Relaxed surfaces of TiTaC2 (R-3m)

Miller indices refer to the conventional cell with roughly a = 3.1 Å, c = 15.2 Å. A slab's termination, or an adsorbate's site, needn't be the most stable one. Unless it was free, the lattice is the bulk crystal's, which may come from another functional.

A (10-14) slab with CO added as an adsorbate (C17OTa8Ti8), relaxed in RPBE with the first 16 atoms held:
34
Lattice="-6.2745 0 0 -3.1372 -6.2609 0 0 0 21.5669" pbc="T T F"
C -6.274 -3.131 6.168
C -3.137 -3.131 6.168
C -6.274 -0.007 6.174
C -3.137 -0.007 6.174
Ta -7.843 -4.713 6.324
Ta -4.706 -4.713 6.324
Ti -4.706 -1.559 6.321
Ti -1.569 -1.559 6.321
C -7.843 -4.714 8.396
C -4.706 -4.714 8.396
C -4.706 -1.541 8.39
C -1.569 -1.541 8.39
Ta -6.274 -3.112 8.46
Ta -3.137 -3.112 8.46
Ti -6.274 -0.015 8.471
Ti -3.137 -0.015 8.471
C -6.274 -6.235 10.626
Ti -7.827 -4.694 10.603
Ti -4.721 -4.694 10.603
Ta -4.693 -1.556 10.616
Ta -1.581 -1.556 10.616
C -3.137 -6.234 10.672
C -6.274 -3.144 10.675
C -3.137 -3.143 10.674
Ta -3.137 -6.238 12.744
Ti -6.274 -3.116 12.737
Ti -3.137 -3.144 12.736
Ta -6.274 -6.24 12.82
C -7.855 -4.673 12.888
C -4.693 -4.673 12.888
C -4.719 -1.573 12.898
C -1.554 -1.573 12.898
C -6.271 -6.233 15.068
O -6.268 -6.235 16.217

A (10-14) slab with CO added as an adsorbate (C17OTa8Ti8), relaxed in RPBE with the first 16 atoms held:
34
Lattice="-6.2745 0 0 -3.1372 -6.2609 0 0 0 21.5669" pbc="T T F"
C -6.274 -3.131 6.168
C -3.137 -3.131 6.168
C -6.274 -0.007 6.174
C -3.137 -0.007 6.174
Ta -7.843 -4.713 6.324
Ta -4.706 -4.713 6.324
Ti -4.706 -1.559 6.321
Ti -1.569 -1.559 6.321
C -7.843 -4.714 8.396
C -4.706 -4.714 8.396
C -4.706 -1.541 8.39
C -1.569 -1.541 8.39
Ta -6.274 -3.112 8.46
Ta -3.137 -3.112 8.46
Ti -6.274 -0.015 8.471
Ti -3.137 -0.015 8.471
Ti -7.852 -4.664 10.601
Ti -4.697 -4.664 10.601
Ta -4.699 -1.584 10.615
Ta -1.576 -1.585 10.615
C -6.275 -6.237 10.67
C -3.137 -6.236 10.671
C -6.274 -3.146 10.68
C -3.137 -3.147 10.658
Ta -6.275 -6.223 12.739
Ta -3.137 -6.245 12.74
Ti -6.274 -3.126 12.748
Ti -3.137 -3.123 12.812
C -7.833 -4.686 12.892
C -4.716 -4.686 12.892
C -4.717 -1.547 12.901
C -1.558 -1.547 12.901
C -3.133 -3.124 15.032
O -3.129 -3.119 16.179
